Relaxed point defects in Na4Zn3Se5 (Pnma)

Each is one defect in a periodic cell, named by the atoms that it adds and removes. Nearby atoms may have rearranged, and its site needn't be the most stable one. Unless it was free, the lattice is the bulk crystal's, which may come from another functional.

As in place of one Se atom (AsNa48Se59Zn36, charge -1), relaxed in r2SCAN:
144
Lattice="0 -12.2513 0 -13.6723 0 0 0 0 -19.407" pbc="T T T"
Se -4.681 -11.231 -18.958
Se -4.682 -7.147 -18.958
Se -4.682 -3.064 -18.958
Zn -9.672 -11.231 -18.58
Zn -9.672 -7.145 -18.58
Zn -9.672 -3.066 -18.581
Na -1.472 -11.231 -18.494
Na -1.47 -7.147 -18.496
Na -1.471 -3.063 -18.496
Se -12.122 -11.231 -18.166
Se -12.122 -7.143 -18.159
Se -12.122 -3.069 -18.16
Na -6.672 -9.189 -17.797
Na -6.675 -5.105 -17.803
Na -6.672 -1.022 -17.797
Zn -12.577 -9.191 -16.82
Zn -12.572 -5.106 -16.805
Zn -12.577 -1.021 -16.822
Se -8.461 -11.231 -16.417
Se -8.459 -7.139 -16.417
Se -8.459 -3.072 -16.418
Se -1.405 -9.191 -16.324
Se -1.405 -5.105 -16.32
Se -1.405 -1.021 -16.324
Na -3.614 -11.231 -16.195
Na -3.614 -7.146 -16.201
Na -3.615 -3.064 -16.202
Zn -9.212 -9.181 -15.154
Zn -9.211 -1.03 -15.155
Zn -9.218 -5.105 -15.14
Na -13.55 -7.149 -14.873
Na -13.549 -3.062 -14.873
Na -13.54 -11.232 -14.843
Se -11.572 -9.182 -14.61
Se -11.578 -5.105 -14.578
Se -11.572 -1.03 -14.612
Se -4.747 -9.184 -14.548
Se -4.744 -5.105 -14.536
Se -4.748 -1.026 -14.548
Na -6.715 -11.23 -14.237
Na -6.716 -7.146 -14.236
Na -6.716 -3.064 -14.236
Zn -2.392 -9.185 -13.952
Zn -2.392 -1.025 -13.951
Zn -2.386 -5.105 -13.943
Na -10.465 -11.233 -12.931
Na -10.479 -7.163 -12.879
Na -10.479 -3.047 -12.88
Se -8.235 -9.18 -12.806
Se -8.247 -5.105 -12.784
Se -8.235 -1.032 -12.806
Se -1.672 -11.23 -12.715
Se -1.627 -7.148 -12.701
Se -1.627 -3.062 -12.701
Zn -5.745 -9.19 -12.311
Zn -5.745 -5.105 -12.303
Zn -5.744 -1.02 -12.311
Na -13.483 -9.248 -11.269
Na -13.472 -5.105 -11.276
Na -13.488 -0.96 -11.265
Se -5.309 -11.231 -10.966
Se -5.288 -7.147 -10.967
Se -5.288 -3.064 -10.967
Na -8.446 -11.231 -10.586
Na -8.329 -7.159 -10.575
Na -8.325 -3.051 -10.575
Zn -2.856 -11.231 -10.529
Zn -2.836 -7.149 -10.527
Zn -2.836 -3.061 -10.526
As -11.547 -11.232 -10.265
Se -11.501 -7.126 -10.137
Se -11.502 -3.086 -10.138
Se -2.193 -9.187 -9.257
Se -2.153 -5.105 -9.26
Se -2.193 -1.023 -9.254
Zn -10.882 -9.326 -8.977
Zn -10.884 -0.89 -8.978
Zn -10.834 -5.107 -8.88
Na -5.415 -9.19 -8.79
Na -5.366 -5.105 -8.794
Na -5.414 -1.02 -8.79
Se -8.389 -9.18 -8.413
Se -8.373 -5.105 -8.411
Se -8.39 -1.031 -8.412
Na -0.05 -11.232 -8.213
Na -0.109 -7.175 -8.134
Na -0.108 -3.038 -8.13
Zn -7.94 -11.231 -7.105
Zn -7.935 -7.159 -7.086
Zn -7.935 -3.051 -7.086
Se -12.012 -9.177 -6.687
Se -12.018 -5.107 -6.68
Se -12.012 -1.035 -6.688
Se -5.419 -11.231 -6.601
Se -5.414 -7.144 -6.604
Se -5.415 -3.066 -6.604
Na -3.206 -9.192 -6.506
Na -3.198 -5.105 -6.508
Na -3.208 -1.018 -6.505
Zn -11.284 -11.232 -5.462
Zn -11.265 -7.16 -5.446
Zn -11.267 -3.053 -5.445
Na -6.957 -9.191 -5.172
Na -6.952 -5.105 -5.177
Na -6.957 -1.019 -5.172
Se -8.921 -11.231 -4.855
Se -2.096 -11.231 -4.805
Se -8.907 -7.139 -4.834
Se -2.09 -7.148 -4.812
Se -8.908 -3.07 -4.835
Se -2.09 -3.062 -4.813
Na -0.114 -9.193 -4.538
Na -0.117 -5.105 -4.53
Na -0.115 -1.017 -4.538
Zn -4.45 -7.146 -4.251
Zn -4.45 -3.065 -4.251
Zn -4.452 -11.231 -4.248
Na -10.061 -9.19 -3.211
Na -10.066 -5.104 -3.198
Na -10.062 -1.02 -3.211
Se -12.267 -11.231 -3.067
Se -12.266 -7.146 -3.064
Se -12.266 -3.064 -3.064
Se -5.211 -9.187 -2.988
Se -5.208 -5.106 -2.988
Se -5.21 -1.023 -2.987
Zn -1.09 -11.23 -2.586
Zn -1.089 -7.149 -2.588
Zn -1.089 -3.061 -2.588
Na -7.011 -11.231 -1.61
Na -7.016 -7.148 -1.617
Na -7.016 -3.063 -1.616
Se -1.552 -9.188 -1.241
Se -1.553 -5.105 -1.244
Se -1.552 -1.022 -1.241
Na -12.199 -9.188 -0.912
Na -12.205 -5.105 -0.909
Na -12.199 -1.021 -0.912
Zn -4 -9.189 -0.825
Zn -3.999 -5.105 -0.825
Zn -4 -1.022 -0.825
Se -8.994 -9.188 -0.444
Se -8.993 -5.105 -0.446
Se -8.995 -1.022 -0.444

As in place of one Se atom (AsNa48Se59Zn36, charge +1), relaxed in r2SCAN:
144
Lattice="0 -12.2513 0 -13.6723 0 0 0 0 -19.407" pbc="T T T"
Se -4.653 -11.232 -18.972
Se -4.652 -7.167 -18.96
Se -4.635 -3.057 -18.971
Zn -9.669 -11.227 -18.577
Zn -9.668 -7.159 -18.57
Zn -9.669 -3.05 -18.57
Na -1.462 -11.232 -18.501
Na -1.463 -7.159 -18.498
Na -1.463 -3.053 -18.51
Se -12.117 -11.233 -18.156
Se -12.115 -7.153 -18.157
Se -12.116 -3.057 -18.152
Na -6.663 -9.194 -17.8
Na -6.618 -5.098 -17.756
Na -6.66 -1.013 -17.796
Zn -12.574 -9.194 -16.811
Zn -12.573 -5.103 -16.813
Zn -12.574 -1.019 -16.807
Se -8.473 -11.219 -16.4
Se -8.456 -7.138 -16.407
Se -8.455 -3.05 -16.41
Se -1.4 -9.193 -16.317
Se -1.399 -5.105 -16.336
Se -1.399 -1.018 -16.321
Na -3.609 -11.23 -16.215
Na -3.606 -7.147 -16.212
Na -3.6 -3.059 -16.215
Zn -9.217 -9.154 -15.164
Zn -9.222 -5.087 -15.161
Zn -9.22 -1.035 -15.167
Na -13.545 -11.228 -14.868
Na -13.551 -7.145 -14.877
Na -13.552 -3.062 -14.872
Se -11.574 -9.173 -14.58
Se -11.58 -5.096 -14.586
Se -4.75 -5.098 -14.563
Se -11.575 -1.019 -14.576
Se -4.739 -9.185 -14.537
Se -4.742 -1.013 -14.546
Na -6.707 -11.219 -14.241
Na -6.712 -7.141 -14.235
Na -6.71 -3.045 -14.242
Zn -2.383 -9.185 -13.953
Zn -2.391 -5.109 -13.984
Zn -2.385 -1.013 -13.962
Na -10.32 -11.214 -13.09
Na -10.429 -7.119 -12.935
Na -10.474 -3.056 -12.896
Se -8.248 -9.173 -12.768
Se -8.244 -5.07 -12.805
Se -8.249 -1.002 -12.784
Se -1.614 -11.233 -12.683
Se -1.633 -7.139 -12.702
Se -1.658 -3.064 -12.705
Zn -5.732 -9.173 -12.31
Zn -5.743 -5.085 -12.334
Zn -5.733 -1.005 -12.318
Na -13.516 -5.048 -11.358
Na -13.613 -9.168 -11.201
Na 0.001 -1.057 -11.176
Se -5.281 -11.22 -10.978
Se -5.291 -7.118 -10.984
Se -5.319 -3.056 -10.979
Na -8.241 -7.056 -10.65
Na -8.177 -11.235 -10.605
Na -8.308 -3.013 -10.617
Zn -2.845 -11.227 -10.531
Zn -2.854 -7.131 -10.543
Zn -2.888 -3.094 -10.549
Se -11.487 -7.015 -10.212
Se -11.529 -2.962 -10.137
As -11.863 -11.035 -9.47
Se -2.158 -5.103 -9.272
Se -2.244 -9.173 -9.238
Zn -10.56 -9.006 -9.197
Se -2.284 -1.056 -9.241
Zn -10.809 -5.009 -8.918
Na -5.311 -9.159 -8.831
Na -5.367 -5.08 -8.811
Zn -10.89 -0.958 -8.751
Na -5.384 -1.02 -8.801
Se -8.267 -9.131 -8.479
Se -8.389 -5.06 -8.448
Se -8.417 -1.006 -8.435
Na -0.124 -7.22 -8.186
Na -0.24 -3.062 -8.113
Na -0.726 -11.414 -7.752
Se -12.103 -9.782 -7.251
Zn -7.926 -11.222 -7.13
Zn -7.881 -7.089 -7.131
Zn -7.932 -3.039 -7.088
Se -12.087 -5.13 -6.755
Se -5.432 -11.224 -6.637
Se -5.413 -7.119 -6.616
Se -5.44 -3.068 -6.609
Se -12.101 -1.24 -6.616
Na -3.291 -9.163 -6.48
Na -3.196 -5.103 -6.52
Na -3.308 -1.082 -6.456
Zn -11.284 -11.44 -5.525
Zn -11.284 -3.144 -5.353
Na -6.933 -9.194 -5.191
Zn -11.161 -6.7 -5.244
Na -6.919 -5.092 -5.158
Na -6.959 -1.012 -5.165
Se -8.947 -11.235 -4.923
Se -2.072 -11.237 -4.907
Se -2.058 -7.172 -4.868
Se -8.889 -7.149 -4.888
Se -8.915 -3.087 -4.851
Se -2.099 -3.079 -4.811
Na -0.021 -9.2 -4.734
Na -0.164 -5.1 -4.529
Na -0.136 -1.07 -4.451
Zn -4.438 -11.233 -4.284
Zn -4.42 -7.134 -4.254
Zn -4.455 -3.081 -4.241
Se -12.253 -11.213 -3.17
Na -10.028 -9.211 -3.228
Na -10.026 -1.029 -3.185
Se -12.248 -7.178 -3.128
Se -5.169 -9.192 -3.022
Se -5.187 -5.12 -2.981
Na -9.91 -5.042 -3.032
Se -12.253 -3.121 -3.023
Se -5.178 -1.013 -3.011
Zn -1.073 -11.2 -2.663
Zn -1.12 -7.178 -2.631
Zn -1.103 -3.089 -2.572
Na -6.968 -11.231 -1.579
Na -6.946 -3.046 -1.553
Na -6.949 -7.167 -1.548
Se -1.527 -9.201 -1.285
Se -1.538 -5.141 -1.264
Se -1.524 -0.999 -1.298
Na -12.187 -9.219 -0.906
Na -12.219 -5.122 -0.869
Na -12.199 -1.017 -0.913
Zn -3.981 -9.198 -0.835
Zn -3.983 -5.119 -0.807
Zn -3.967 -1.013 -0.837
Se -8.994 -9.189 -0.454
Se -8.932 -5.105 -0.38
Se -8.984 -1.016 -0.44

As in place of one Se atom (AsNa48Se59Zn36, charge +3), relaxed in r2SCAN:
144
Lattice="0 -12.2513 0 -13.6723 0 0 0 0 -19.407" pbc="T T T"
Se -4.652 -11.227 -18.977
Se -4.652 -7.162 -18.968
Se -4.636 -3.053 -18.976
Zn -9.667 -11.229 -18.578
Zn -9.665 -7.165 -18.57
Zn -9.668 -3.052 -18.571
Na -1.456 -11.232 -18.534
Na -1.462 -7.166 -18.51
Na -1.467 -3.054 -18.537
Se -12.114 -11.234 -18.143
Se -12.112 -7.154 -18.145
Se -12.116 -3.06 -18.15
Na -6.674 -9.196 -17.825
Na -6.615 -5.097 -17.79
Na -6.656 -1.003 -17.816
Zn -12.566 -9.193 -16.811
Zn -12.568 -5.102 -16.82
Zn -12.565 -1.027 -16.813
Se -8.477 -11.221 -16.393
Se -8.45 -7.138 -16.405
Se -8.445 -3.054 -16.414
Se -1.389 -9.197 -16.315
Se -1.394 -5.105 -16.336
Se -1.389 -1.014 -16.323
Na -3.603 -11.224 -16.242
Na -3.602 -7.154 -16.231
Na -3.592 -3.048 -16.232
Zn -9.207 -9.152 -15.173
Zn -9.209 -5.087 -15.171
Zn -9.205 -1.047 -15.175
Na -13.526 -11.232 -14.88
Na -13.545 -7.141 -14.877
Na -13.553 -3.063 -14.873
Se -11.565 -9.167 -14.573
Se -11.568 -5.087 -14.594
Se -4.739 -5.096 -14.56
Se -11.562 -1.033 -14.577
Se -4.707 -9.187 -14.517
Se -4.72 -1 -14.535
Na -6.706 -11.214 -14.247
Na -6.711 -7.144 -14.236
Na -6.709 -3.04 -14.245
Zn -2.342 -9.19 -13.952
Zn -2.379 -5.113 -13.994
Zn -2.359 -1.003 -13.967
Na -10.277 -11.223 -13.137
Na -10.419 -7.106 -12.939
Na -10.44 -3.064 -12.889
Se -8.239 -9.169 -12.766
Se -8.23 -5.07 -12.809
Se -8.232 -1.002 -12.782
Se -1.569 -11.231 -12.674
Se -1.628 -7.135 -12.707
Se -1.663 -3.068 -12.716
Zn -5.723 -9.174 -12.302
Zn -5.734 -5.083 -12.333
Zn -5.721 -1.005 -12.315
Na -13.554 -5.044 -11.365
Na -13.58 -9.094 -11.265
Na -0.003 -1.127 -11.247
Se -5.253 -11.22 -10.981
Se -5.269 -7.119 -10.992
Se -5.309 -3.054 -10.983
Na -8.193 -7.038 -10.671
Na -8.117 -11.23 -10.622
Zn -2.882 -3.095 -10.556
Na -8.295 -3.023 -10.619
Zn -2.82 -11.228 -10.536
Zn -2.839 -7.143 -10.544
Se -11.515 -6.982 -10.221
Se -11.544 -2.972 -10.137
As -11.744 -11.03 -9.353
Se -2.186 -9.187 -9.251
Se -2.175 -5.106 -9.274
Se -2.247 -1.053 -9.255
Zn -10.555 -8.879 -9.183
Zn -10.819 -4.997 -8.883
Na -5.307 -9.149 -8.846
Na -5.366 -5.08 -8.821
Na -5.372 -1.021 -8.823
Zn -10.913 -1.092 -8.676
Se -8.281 -9.118 -8.494
Se -8.401 -5.056 -8.455
Se -8.452 -0.986 -8.441
Na -0.177 -7.162 -8.189
Na -0.277 -3.095 -8.088
Na -0.772 -11.441 -7.665
Se -12.053 -9.839 -7.25
Zn -7.939 -11.209 -7.123
Zn -7.893 -7.072 -7.124
Zn -7.947 -3.039 -7.091
Se -5.455 -11.218 -6.653
Se -12.103 -5.146 -6.747
Se -5.435 -7.113 -6.622
Se -5.464 -3.056 -6.622
Se -12.16 -1.257 -6.594
Na -3.303 -9.153 -6.497
Na -3.225 -5.106 -6.522
Na -3.328 -1.081 -6.459
Zn -11.297 -11.506 -5.465
Zn -11.307 -3.168 -5.338
Na -6.954 -9.189 -5.171
Zn -11.172 -6.688 -5.214
Na -6.95 -5.079 -5.144
Na -6.976 -1.012 -5.142
Se -8.965 -11.231 -4.928
Se -2.084 -11.234 -4.913
Se -2.078 -7.173 -4.873
Se -8.904 -7.147 -4.893
Se -8.941 -3.082 -4.869
Se -2.114 -3.087 -4.823
Na -0.032 -9.19 -4.668
Na -0.172 -5.103 -4.527
Na -0.165 -1.078 -4.413
Zn -4.456 -11.225 -4.287
Zn -4.441 -7.136 -4.245
Zn -4.463 -3.077 -4.23
Se -12.266 -11.221 -3.16
Na -10.037 -9.205 -3.218
Na -10.026 -1.046 -3.165
Se -12.261 -7.174 -3.116
Se -5.175 -9.194 -3.026
Se -5.199 -5.116 -2.991
Na -9.895 -5.041 -3.02
Se -12.264 -3.128 -3.022
Se -5.18 -1.006 -3.019
Zn -1.097 -11.203 -2.658
Zn -1.141 -7.168 -2.629
Zn -1.118 -3.098 -2.575
Na -6.965 -11.231 -1.57
Na -6.95 -7.167 -1.548
Na -6.946 -3.042 -1.548
Se -1.534 -9.2 -1.298
Se -1.55 -5.14 -1.271
Se -1.537 -1.004 -1.314
Na -12.187 -9.215 -0.894
Na -12.225 -5.128 -0.87
Na -12.206 -1.016 -0.909
Zn -3.988 -9.193 -0.838
Zn -3.993 -5.112 -0.817
Zn -3.98 -1.009 -0.839
Se -9.001 -9.193 -0.453
Se -8.935 -5.109 -0.371
Se -8.986 -1.017 -0.434

As in place of one Se atom (AsNa48Se59Zn36, atomic moments summing to 0.4 μB), relaxed in r2SCAN:
144
Lattice="0 -12.2513 0 -13.6723 0 0 0 0 -19.407" pbc="T T T"
Se -4.676 -11.23 -18.959
Se -4.676 -7.148 -18.962
Se -4.676 -3.061 -18.962
Zn -9.675 -11.23 -18.574
Zn -9.675 -7.147 -18.575
Zn -9.675 -3.063 -18.576
Na -1.472 -11.23 -18.491
Na -1.471 -7.147 -18.492
Na -1.472 -3.062 -18.492
Se -12.123 -7.145 -18.151
Se -12.124 -3.065 -18.151
Se -12.125 -11.231 -18.15
Na -6.675 -9.188 -17.798
Na -6.676 -5.105 -17.802
Na -6.675 -1.02 -17.799
Zn -12.581 -9.187 -16.811
Zn -12.575 -5.105 -16.805
Zn -12.581 -1.023 -16.811
Se -8.477 -11.23 -16.399
Se -8.468 -7.143 -16.405
Se -8.467 -3.066 -16.406
Se -1.411 -9.187 -16.32
Se -1.407 -5.105 -16.318
Se -1.411 -1.022 -16.32
Na -3.621 -11.23 -16.196
Na -3.624 -7.146 -16.204
Na -3.624 -3.063 -16.203
Zn -9.223 -9.176 -15.156
Zn -9.222 -1.033 -15.157
Zn -9.222 -5.104 -15.144
Na -13.552 -11.23 -14.876
Na -13.553 -7.146 -14.874
Na -13.553 -3.063 -14.875
Se -11.583 -9.179 -14.584
Se -11.581 -5.104 -14.575
Se -11.582 -1.031 -14.584
Se -4.752 -9.186 -14.532
Se -4.745 -5.104 -14.528
Se -4.751 -1.022 -14.533
Na -6.717 -11.23 -14.235
Na -6.716 -7.146 -14.235
Na -6.715 -3.062 -14.236
Zn -2.391 -9.185 -13.955
Zn -2.387 -5.104 -13.955
Zn -2.391 -1.023 -13.954
Na -10.433 -11.231 -12.997
Na -10.468 -7.142 -12.888
Na -10.467 -3.067 -12.889
Se -8.253 -9.19 -12.775
Se -8.242 -5.104 -12.783
Se -8.253 -1.018 -12.776
Se -1.646 -11.23 -12.709
Se -1.636 -7.143 -12.701
Se -1.636 -3.065 -12.701
Zn -5.739 -9.186 -12.3
Zn -5.74 -5.103 -12.299
Zn -5.738 -1.021 -12.3
Na -13.505 -9.164 -11.334
Na -13.485 -5.105 -11.297
Na -13.506 -1.047 -11.337
Se -5.271 -11.229 -10.965
Se -5.285 -7.146 -10.958
Se -5.285 -3.061 -10.957
Na -8.197 -11.23 -10.59
Na -8.315 -7.135 -10.588
Na -8.316 -3.068 -10.59
Zn -2.824 -11.229 -10.528
Zn -2.835 -7.144 -10.528
Zn -2.836 -3.063 -10.528
As -11.548 -11.23 -10.144
Se -11.499 -7.13 -10.14
Se -11.498 -3.077 -10.141
Se -2.154 -9.19 -9.253
Se -2.155 -5.103 -9.261
Se -2.152 -1.018 -9.254
Zn -10.83 -9.232 -8.91
Zn -10.83 -5.103 -8.873
Zn -10.83 -0.977 -8.909
Na -5.362 -9.187 -8.793
Na -5.363 -5.104 -8.792
Na -5.361 -1.021 -8.793
Se -8.371 -9.184 -8.434
Se -8.377 -5.102 -8.428
Se -8.37 -1.021 -8.434
Na -0.134 -7.146 -8.124
Na -0.131 -3.063 -8.123
Na -0.335 -11.231 -7.868
Zn -7.931 -11.228 -7.096
Zn -7.93 -7.144 -7.092
Zn -7.93 -3.06 -7.092
Se -12.036 -9.19 -6.709
Se -12.034 -5.103 -6.696
Se -12.035 -1.015 -6.708
Se -5.422 -11.229 -6.618
Se -5.424 -7.142 -6.611
Se -5.424 -3.064 -6.611
Na -3.231 -9.173 -6.492
Na -3.207 -5.103 -6.501
Na -3.229 -1.031 -6.492
Zn -11.283 -11.228 -5.452
Zn -11.284 -7.147 -5.451
Zn -11.283 -3.06 -5.45
Na -6.955 -9.188 -5.175
Na -6.959 -5.103 -5.171
Na -6.954 -1.02 -5.173
Se -8.924 -11.23 -4.864
Se -8.926 -7.147 -4.862
Se -8.925 -3.06 -4.861
Se -2.082 -11.229 -4.85
Se -2.092 -7.145 -4.821
Se -2.091 -3.063 -4.821
Na -0.117 -9.182 -4.53
Na -0.12 -5.104 -4.529
Na -0.118 -1.025 -4.529
Zn -4.446 -11.229 -4.262
Zn -4.45 -7.142 -4.248
Zn -4.45 -3.065 -4.248
Na -10.053 -9.189 -3.195
Na -10.054 -5.105 -3.196
Na -10.052 -1.021 -3.195
Se -12.265 -11.23 -3.083
Se -12.264 -7.147 -3.081
Se -12.264 -3.061 -3.082
Se -5.198 -9.192 -3.001
Se -5.206 -5.103 -2.993
Se -5.197 -1.016 -3
Zn -1.093 -11.229 -2.609
Zn -1.094 -7.144 -2.594
Zn -1.094 -3.063 -2.594
Na -6.997 -11.23 -1.606
Na -7 -7.148 -1.605
Na -7 -3.061 -1.607
Se -1.549 -9.192 -1.258
Se -1.549 -1.015 -1.258
Se -1.55 -5.104 -1.249
Na -12.203 -9.188 -0.908
Na -12.205 -5.104 -0.909
Na -12.203 -1.02 -0.908
Zn -3.998 -9.19 -0.828
Zn -3.999 -5.104 -0.826
Zn -3.998 -1.019 -0.827
Se -8.995 -9.189 -0.436
Se -8.996 -5.105 -0.437
Se -8.995 -1.02 -0.436

As in place of one Se atom (AsNa48Se59Zn36, charge +2, atomic moments summing to 0.5 μB), loosely relaxed in r2SCAN:
144
Lattice="0 -12.2513 0 -13.6723 0 0 0 0 -19.407" pbc="T T T"
Se -4.647 -11.232 -18.974
Se -4.649 -7.166 -18.965
Se -4.632 -3.054 -18.972
Zn -9.665 -11.223 -18.574
Zn -9.665 -7.16 -18.569
Zn -9.667 -3.047 -18.568
Na -1.446 -11.231 -18.503
Na -1.452 -7.159 -18.496
Na -1.461 -3.059 -18.507
Se -12.11 -7.149 -18.15
Se -12.114 -3.055 -18.153
Se -12.111 -11.229 -18.147
Na -6.662 -9.188 -17.8
Na -6.656 -1.011 -17.795
Na -6.606 -5.094 -17.744
Zn -12.567 -9.188 -16.805
Zn -12.568 -5.097 -16.813
Zn -12.566 -1.021 -16.807
Se -8.474 -11.216 -16.394
Se -8.451 -7.134 -16.406
Se -8.448 -3.05 -16.411
Se -1.391 -9.193 -16.316
Se -1.396 -5.104 -16.336
Se -1.389 -1.015 -16.322
Na -3.601 -11.228 -16.229
Na -3.602 -7.147 -16.221
Na -3.593 -3.049 -16.219
Zn -9.217 -9.145 -15.172
Zn -9.221 -5.085 -15.168
Zn -9.217 -1.042 -15.177
Na -13.525 -11.229 -14.879
Na -13.543 -7.139 -14.879
Na -13.55 -3.062 -14.871
Se -11.572 -9.169 -14.567
Se -11.577 -5.091 -14.587
Se -4.75 -5.095 -14.573
Se -11.572 -1.029 -14.573
Se -4.724 -9.188 -14.535
Se -4.729 -1.003 -14.544
Na -6.696 -11.215 -14.254
Na -6.701 -3.039 -14.251
Na -6.699 -7.142 -14.245
Zn -2.368 -9.188 -13.964
Zn -2.395 -5.109 -14.002
Zn -2.372 -1.003 -13.976
Na -10.282 -11.226 -13.157
Na -10.416 -7.107 -12.961
Na -10.451 -3.064 -12.925
Se -8.243 -9.168 -12.763
Se -8.231 -5.07 -12.812
Se -8.237 -1.002 -12.782
Se -1.57 -11.23 -12.673
Se -1.641 -7.131 -12.714
Se -1.672 -3.069 -12.719
Zn -5.721 -9.17 -12.315
Zn -5.73 -5.082 -12.344
Zn -5.719 -1.002 -12.324
Na -13.574 -5.047 -11.38
Na -13.605 -9.069 -11.313
Na -0.021 -1.155 -11.276
Se -5.252 -11.215 -10.98
Se -5.272 -7.118 -10.988
Se -5.316 -3.052 -10.98
Na -8.186 -7.029 -10.674
Na -8.097 -11.228 -10.646
Zn -2.89 -3.094 -10.56
Na -8.296 -3.036 -10.642
Zn -2.824 -11.228 -10.538
Zn -2.844 -7.139 -10.549
Se -11.541 -6.976 -10.236
Se -11.562 -2.992 -10.155
As -11.668 -11.045 -9.319
Se -2.178 -5.103 -9.272
Se -2.242 -1.052 -9.253
Se -2.176 -9.184 -9.246
Zn -10.554 -8.827 -9.167
Zn -10.825 -5.003 -8.889
Na -5.303 -9.147 -8.847
Na -5.366 -5.079 -8.822
Na -5.37 -1.021 -8.828
Zn -10.914 -1.168 -8.656
Se -8.285 -9.126 -8.502
Se -8.408 -5.056 -8.461
Se -8.466 -0.982 -8.461
Na -0.207 -7.139 -8.187
Na -0.301 -3.097 -8.082
Na -0.797 -11.439 -7.652
Se -12.05 -9.855 -7.272
Zn -7.931 -11.216 -7.127
Zn -7.888 -7.073 -7.129
Zn -7.943 -3.037 -7.098
Se -5.452 -11.22 -6.654
Se -12.103 -5.149 -6.748
Se -5.432 -7.12 -6.626
Se -5.465 -3.054 -6.627
Se -12.171 -1.264 -6.59
Na -3.308 -9.154 -6.485
Na -3.233 -5.105 -6.517
Na -3.333 -1.082 -6.45
Zn -11.295 -11.521 -5.461
Zn -11.304 -3.174 -5.332
Na -6.946 -9.19 -5.173
Zn -11.168 -6.68 -5.203
Na -6.938 -5.082 -5.152
Na -6.967 -1.013 -5.147
Se -8.966 -11.238 -4.936
Se -2.082 -11.23 -4.913
Se -2.065 -7.17 -4.881
Se -8.901 -7.15 -4.896
Se -8.938 -3.081 -4.875
Se -2.109 -3.085 -4.83
Na -0.042 -9.19 -4.657
Na -0.176 -5.102 -4.525
Na -0.178 -1.078 -4.41
Zn -4.454 -11.228 -4.284
Zn -4.428 -7.136 -4.252
Zn -4.46 -3.079 -4.238
Se -12.266 -11.221 -3.167
Na -10.031 -9.213 -3.217
Na -10.024 -1.049 -3.161
Se -12.256 -7.175 -3.112
Se -5.168 -9.192 -3.025
Se -5.191 -5.119 -2.99
Na -9.878 -5.038 -3.014
Se -12.261 -3.126 -3.022
Se -5.177 -1.012 -3.017
Zn -1.101 -11.206 -2.654
Zn -1.145 -7.169 -2.629
Zn -1.124 -3.1 -2.577
Na -6.949 -11.23 -1.555
Na -6.946 -7.168 -1.536
Na -6.939 -3.049 -1.526
Se -1.525 -9.201 -1.292
Se -1.546 -5.141 -1.266
Se -1.528 -1.006 -1.306
Na -12.175 -9.212 -0.881
Na -12.215 -5.119 -0.864
Na -12.206 -1.01 -0.895
Zn -3.979 -9.198 -0.834
Zn -3.989 -5.116 -0.808
Zn -3.97 -1.012 -0.836
Se -8.99 -9.189 -0.454
Se -8.92 -5.104 -0.368
Se -8.979 -1.012 -0.437
